Relaxed surfaces of FeNi2B (Pnma)

Miller indices refer to the conventional cell with roughly a = 5.3 Å, b = 6.6 Å, c = 4.4 Å. A slab's termination, or an adsorbate's site, needn't be the most stable one. Unless it was free, the lattice is the bulk crystal's, which may come from another functional.

A (110) slab (8 B, 8 Fe and 16 Ni atoms, net moment 24.9 μB), relaxed in RPBE:
32
Lattice="4.4318 0 0 0 8.5906 0 0 0 21.5337" pbc="T T F"
Ni 0.574 8.535 7.229
B 1.783 1.497 7.283
Ni 1.59 3.497 7.607
Fe 1.609 6.141 7.635
Ni 3.803 4.752 7.748
Fe 3.772 2.126 7.779
B 3.95 6.728 7.886
Ni 2.802 8.373 8.152
B 0.376 3.262 9.197
Ni 1.528 1.575 9.257
Fe 0.568 7.771 9.555
Ni 2.905 6.357 9.722
Fe 2.844 3.72 9.797
Ni 0.691 5.192 9.77
B 2.513 8.304 10.187
Ni 3.74 1.351 10.312
Ni 0.692 3.191 11.221
B 1.919 4.829 11.347
Fe 1.587 0.822 11.737
Ni 1.527 6.776 11.812
Ni 3.741 7.941 11.764
Fe 3.863 5.362 11.978
B 4.056 1.28 12.336
Ni 2.904 2.967 12.277
Ni 1.629 4.76 13.382
B 0.482 6.405 13.647
Fe 0.66 2.417 13.755
Ni 0.629 8.381 13.786
Ni 2.842 1.045 13.927
Fe 2.823 6.992 13.899
B 2.649 3.045 14.251
Ni 3.858 4.598 14.305

A (110) slab with H added as an adsorbate (16 B, 16 Fe, 1 H and 32 Ni atoms, net moment 49.7 μB), relaxed in RPBE with the first 32 atoms held:
65
Lattice="-8.8636 0 0 -4.4318 -8.5906 0 0 0 21.5337" pbc="T T F"
B -11.513 -7.093 6.033
B -7.081 -7.093 6.033
Ni -8.29 -0.055 5.979
Ni -3.858 -0.055 5.979
Ni -7.273 -5.093 6.357
Ni -2.842 -5.093 6.357
Fe -7.255 -2.449 6.385
Fe -2.823 -2.449 6.385
Fe -9.524 -6.465 6.529
Fe -5.092 -6.465 6.529
Ni -9.492 -3.839 6.498
Ni -5.061 -3.839 6.498
B -9.346 -1.863 6.636
B -4.914 -1.863 6.636
Ni -6.061 -0.218 6.902
Ni -1.629 -0.218 6.902
B -8.488 -5.328 7.947
B -4.056 -5.328 7.947
Ni -11.768 -7.015 8.007
Ni -7.336 -7.015 8.007
Fe -8.295 -0.819 8.305
Fe -3.863 -0.819 8.305
Fe -10.451 -4.87 8.547
Fe -6.019 -4.87 8.547
Ni -8.173 -3.398 8.52
Ni -3.741 -3.398 8.52
Ni -5.958 -2.234 8.472
Ni -1.527 -2.234 8.472
B -6.351 -0.286 8.937
B -1.919 -0.286 8.937
Ni -9.555 -7.24 9.062
Ni -5.124 -7.24 9.062
Ni -8.175 -5.394 9.972
Ni -3.746 -5.397 9.969
B -6.945 -3.762 10.095
B -2.512 -3.763 10.092
Fe -11.716 -7.765 10.479
Fe -7.271 -7.765 10.474
Ni -2.904 -1.816 10.546
Ni -0.688 -0.654 10.506
Ni -5.113 -0.639 10.54
Ni -7.334 -1.81 10.553
Fe -9.444 -3.214 10.738
Fe -5.006 -3.235 10.716
Ni -10.398 -5.625 11.017
Ni -5.965 -5.636 11.045
B -9.222 -7.301 11.09
B -4.817 -7.32 11.098
Ni -7.241 -3.816 12.127
Ni -2.804 -3.824 12.121
B -3.968 -2.177 12.346
B -8.395 -2.169 12.385
Fe -3.764 -6.165 12.498
Fe -8.233 -6.134 12.518
Ni -8.23 -0.194 12.526
Fe -6.051 -1.593 12.647
Ni -3.799 -0.206 12.581
Ni -10.453 -7.54 12.665
Ni -6.029 -7.515 12.727
Fe -1.607 -1.6 12.679
B -10.629 -5.539 12.994
B -6.233 -5.506 13.009
Ni -5.006 -3.979 13.048
Ni -9.445 -3.968 13.068
H -2.416 -0.149 13.563

A (110) slab with H added as an adsorbate (16 B, 16 Fe, 1 H and 32 Ni atoms, net moment 49.6 μB), relaxed in RPBE with the first 32 atoms held:
65
Lattice="-8.8636 0 0 -4.4318 -8.5906 0 0 0 21.5337" pbc="T T F"
B -11.513 -7.093 6.033
B -7.081 -7.093 6.033
Ni -8.29 -0.055 5.979
Ni -3.858 -0.055 5.979
Ni -7.273 -5.093 6.357
Ni -2.842 -5.093 6.357
Fe -7.255 -2.449 6.385
Fe -2.823 -2.449 6.385
Fe -9.524 -6.465 6.529
Fe -5.092 -6.465 6.529
Ni -9.492 -3.839 6.498
Ni -5.061 -3.839 6.498
B -9.346 -1.863 6.636
B -4.914 -1.863 6.636
Ni -6.061 -0.218 6.902
Ni -1.629 -0.218 6.902
B -8.488 -5.328 7.947
B -4.056 -5.328 7.947
Ni -11.768 -7.015 8.007
Ni -7.336 -7.015 8.007
Fe -8.295 -0.819 8.305
Fe -3.863 -0.819 8.305
Fe -10.451 -4.87 8.547
Fe -6.019 -4.87 8.547
Ni -8.173 -3.398 8.52
Ni -3.741 -3.398 8.52
Ni -5.958 -2.234 8.472
Ni -1.527 -2.234 8.472
B -6.351 -0.286 8.937
B -1.919 -0.286 8.937
Ni -9.555 -7.24 9.062
Ni -5.124 -7.24 9.062
Ni -8.176 -5.398 9.971
Ni -3.718 -5.397 9.973
B -6.947 -3.764 10.096
B -2.5 -3.748 10.08
Fe -11.703 -7.764 10.493
Fe -7.272 -7.766 10.484
Ni -2.907 -1.801 10.549
Ni -0.688 -0.658 10.505
Ni -5.125 -0.65 10.515
Ni -7.338 -1.818 10.563
Fe -9.438 -3.237 10.744
Fe -5.003 -3.225 10.718
Ni -5.948 -5.629 11.011
B -9.243 -7.31 11.09
B -4.81 -7.327 11.078
Ni -10.369 -5.611 11.092
Ni -7.231 -3.844 12.124
Ni -2.81 -3.805 12.094
B -8.405 -2.219 12.4
B -3.963 -2.173 12.377
Fe -8.142 -6.195 12.475
Fe -3.781 -6.174 12.488
Ni -8.235 -0.233 12.531
Ni -3.804 -0.204 12.533
Fe -1.622 -1.596 12.647
Ni -10.465 -7.561 12.667
Ni -6.005 -7.56 12.673
Fe -6.046 -1.605 12.65
B -6.168 -5.558 12.992
Ni -5.001 -3.984 13.046
B -10.712 -5.51 13.089
Ni -9.421 -3.968 13.121
H -10.149 -5.12 14.184

A (110) slab with H added as an adsorbate (16 B, 16 Fe, 1 H and 32 Ni atoms, net moment 49.3 μB), relaxed in RPBE with the first 32 atoms held:
65
Lattice="-8.8636 0 0 -4.4318 -8.5906 0 0 0 21.5337" pbc="T T F"
B -11.513 -7.093 6.033
B -7.081 -7.093 6.033
Ni -8.29 -0.055 5.979
Ni -3.858 -0.055 5.979
Ni -7.273 -5.093 6.357
Ni -2.842 -5.093 6.357
Fe -7.255 -2.449 6.385
Fe -2.823 -2.449 6.385
Fe -9.524 -6.465 6.529
Fe -5.092 -6.465 6.529
Ni -9.492 -3.839 6.498
Ni -5.061 -3.839 6.498
B -9.346 -1.863 6.636
B -4.914 -1.863 6.636
Ni -6.061 -0.218 6.902
Ni -1.629 -0.218 6.902
B -8.488 -5.328 7.947
B -4.056 -5.328 7.947
Ni -11.768 -7.015 8.007
Ni -7.336 -7.015 8.007
Fe -8.295 -0.819 8.305
Fe -3.863 -0.819 8.305
Fe -10.451 -4.87 8.547
Fe -6.019 -4.87 8.547
Ni -8.173 -3.398 8.52
Ni -3.741 -3.398 8.52
Ni -5.958 -2.234 8.472
Ni -1.527 -2.234 8.472
B -6.351 -0.286 8.937
B -1.919 -0.286 8.937
Ni -9.555 -7.24 9.062
Ni -5.124 -7.24 9.062
Ni -8.174 -5.396 9.97
Ni -3.736 -5.396 9.973
B -6.946 -3.758 10.097
B -2.5 -3.76 10.086
Fe -11.695 -7.767 10.494
Fe -7.288 -7.773 10.494
Ni -5.107 -0.657 10.499
Ni -0.684 -0.651 10.507
Ni -7.325 -1.809 10.565
Ni -2.901 -1.81 10.553
Fe -9.425 -3.228 10.727
Fe -5.006 -3.228 10.728
Ni -10.388 -5.641 11.048
Ni -5.965 -5.627 11.012
B -9.249 -7.323 11.105
B -4.798 -7.31 11.079
Ni -7.214 -3.813 12.136
Ni -2.803 -3.817 12.114
B -3.958 -2.177 12.347
B -8.363 -2.176 12.405
Fe -8.159 -6.155 12.478
Fe -3.801 -6.161 12.506
Ni -8.242 -0.198 12.532
Fe -1.604 -1.591 12.631
Ni -3.842 -0.201 12.592
Ni -10.466 -7.493 12.741
Ni -6.022 -7.549 12.665
Fe -6.032 -1.569 12.671
B -10.709 -5.49 13.01
B -6.165 -5.544 12.992
Ni -9.432 -3.992 13.04
Ni -4.995 -3.971 13.068
H -5.256 -0.149 13.582

A (110) slab with OH added as an adsorbate (16 B, 16 Fe, 1 H, 32 Ni and 1 O atoms, net moment 49.8 μB), relaxed in RPBE with the first 32 atoms held:
66
Lattice="-8.8636 0 0 -4.4318 -8.5906 0 0 0 21.5337" pbc="T T F"
B -11.513 -7.093 6.033
B -7.081 -7.093 6.033
Ni -8.29 -0.055 5.979
Ni -3.858 -0.055 5.979
Ni -7.273 -5.093 6.357
Ni -2.842 -5.093 6.357
Fe -7.255 -2.449 6.385
Fe -2.823 -2.449 6.385
Fe -9.524 -6.465 6.529
Fe -5.092 -6.465 6.529
Ni -9.492 -3.839 6.498
Ni -5.061 -3.839 6.498
B -9.346 -1.863 6.636
B -4.914 -1.863 6.636
Ni -6.061 -0.218 6.902
Ni -1.629 -0.218 6.902
B -8.488 -5.328 7.947
B -4.056 -5.328 7.947
Ni -11.768 -7.015 8.007
Ni -7.336 -7.015 8.007
Fe -8.295 -0.819 8.305
Fe -3.863 -0.819 8.305
Fe -10.451 -4.87 8.547
Fe -6.019 -4.87 8.547
Ni -8.173 -3.398 8.52
Ni -3.741 -3.398 8.52
Ni -5.958 -2.234 8.472
Ni -1.527 -2.234 8.472
B -6.351 -0.286 8.937
B -1.919 -0.286 8.937
Ni -9.555 -7.24 9.062
Ni -5.124 -7.24 9.062
Ni -8.197 -5.392 9.975
Ni -3.701 -5.402 9.975
B -6.948 -3.761 10.087
B -2.502 -3.755 10.093
Fe -7.292 -7.769 10.476
Fe -11.68 -7.748 10.501
Ni -2.907 -1.801 10.543
Ni -5.119 -0.652 10.512
Ni -0.69 -0.657 10.507
Ni -7.337 -1.812 10.555
Fe -9.439 -3.239 10.718
Fe -5.002 -3.228 10.717
Ni -5.958 -5.636 10.979
B -9.276 -7.304 11.105
B -4.794 -7.325 11.063
Ni -10.351 -5.578 11.227
Ni -7.213 -3.839 12.106
Ni -2.84 -3.78 12.107
Fe -8.085 -6.203 12.437
B -8.397 -2.2 12.388
B -3.973 -2.147 12.386
Fe -3.845 -6.155 12.479
Ni -8.239 -0.22 12.53
Ni -3.822 -0.181 12.539
Fe -6.057 -1.59 12.648
Fe -1.648 -1.563 12.647
Ni -10.49 -7.561 12.688
Ni -6.003 -7.567 12.655
B -6.103 -5.553 12.975
Ni -9.406 -3.853 13.091
Ni -5.009 -3.933 13.079
B -10.888 -5.497 13.248
O -10.351 -5.155 14.536
H -11.012 -4.688 15.079

A (110) slab (16 B, 16 Fe and 32 Ni atoms, net moment 49.6 μB), relaxed in RPBE with the first 32 atoms held:
64
Lattice="-8.8636 0 0 -4.4318 -8.5906 0 0 0 21.5337" pbc="T T F"
B -11.513 -7.093 6.033
B -7.081 -7.093 6.033
Ni -8.29 -0.055 5.979
Ni -3.858 -0.055 5.979
Ni -7.273 -5.093 6.357
Ni -2.842 -5.093 6.357
Fe -7.255 -2.449 6.385
Fe -2.823 -2.449 6.385
Fe -9.524 -6.465 6.529
Fe -5.092 -6.465 6.529
Ni -9.492 -3.839 6.498
Ni -5.061 -3.839 6.498
B -9.346 -1.863 6.636
B -4.914 -1.863 6.636
Ni -6.061 -0.218 6.902
Ni -1.629 -0.218 6.902
B -8.488 -5.328 7.947
B -4.056 -5.328 7.947
Ni -11.768 -7.015 8.007
Ni -7.336 -7.015 8.007
Fe -8.295 -0.819 8.305
Fe -3.863 -0.819 8.305
Fe -10.451 -4.87 8.547
Fe -6.019 -4.87 8.547
Ni -8.173 -3.398 8.52
Ni -3.741 -3.398 8.52
Ni -5.958 -2.234 8.472
Ni -1.527 -2.234 8.472
B -6.351 -0.286 8.937
B -1.919 -0.286 8.937
Ni -9.555 -7.24 9.062
Ni -5.124 -7.24 9.062
Ni -8.17 -5.397 9.971
Ni -3.738 -5.399 9.971
B -6.942 -3.761 10.097
B -2.511 -3.763 10.097
Fe -11.704 -7.768 10.489
Fe -7.277 -7.767 10.486
Ni -5.12 -0.652 10.512
Ni -0.69 -0.648 10.514
Ni -7.334 -1.815 10.562
Ni -2.902 -1.813 10.561
Fe -9.431 -3.227 10.727
Fe -4.998 -3.228 10.728
Ni -10.388 -5.625 11.028
Ni -5.957 -5.624 11.025
B -9.24 -7.314 11.091
B -4.802 -7.309 11.084
Ni -7.23 -3.83 12.131
Ni -2.799 -3.829 12.131
B -8.375 -2.187 12.401
B -3.948 -2.184 12.393
Fe -8.194 -6.174 12.502
Fe -3.771 -6.175 12.507
Ni -8.229 -0.211 12.536
Ni -3.802 -0.209 12.535
Fe -6.038 -1.601 12.649
Fe -1.605 -1.601 12.647
Ni -6.018 -7.553 12.672
Ni -10.453 -7.543 12.682
B -6.203 -5.553 13.001
B -10.649 -5.542 13.002
Ni -9.434 -3.995 13.051
Ni -5.002 -3.995 13.053
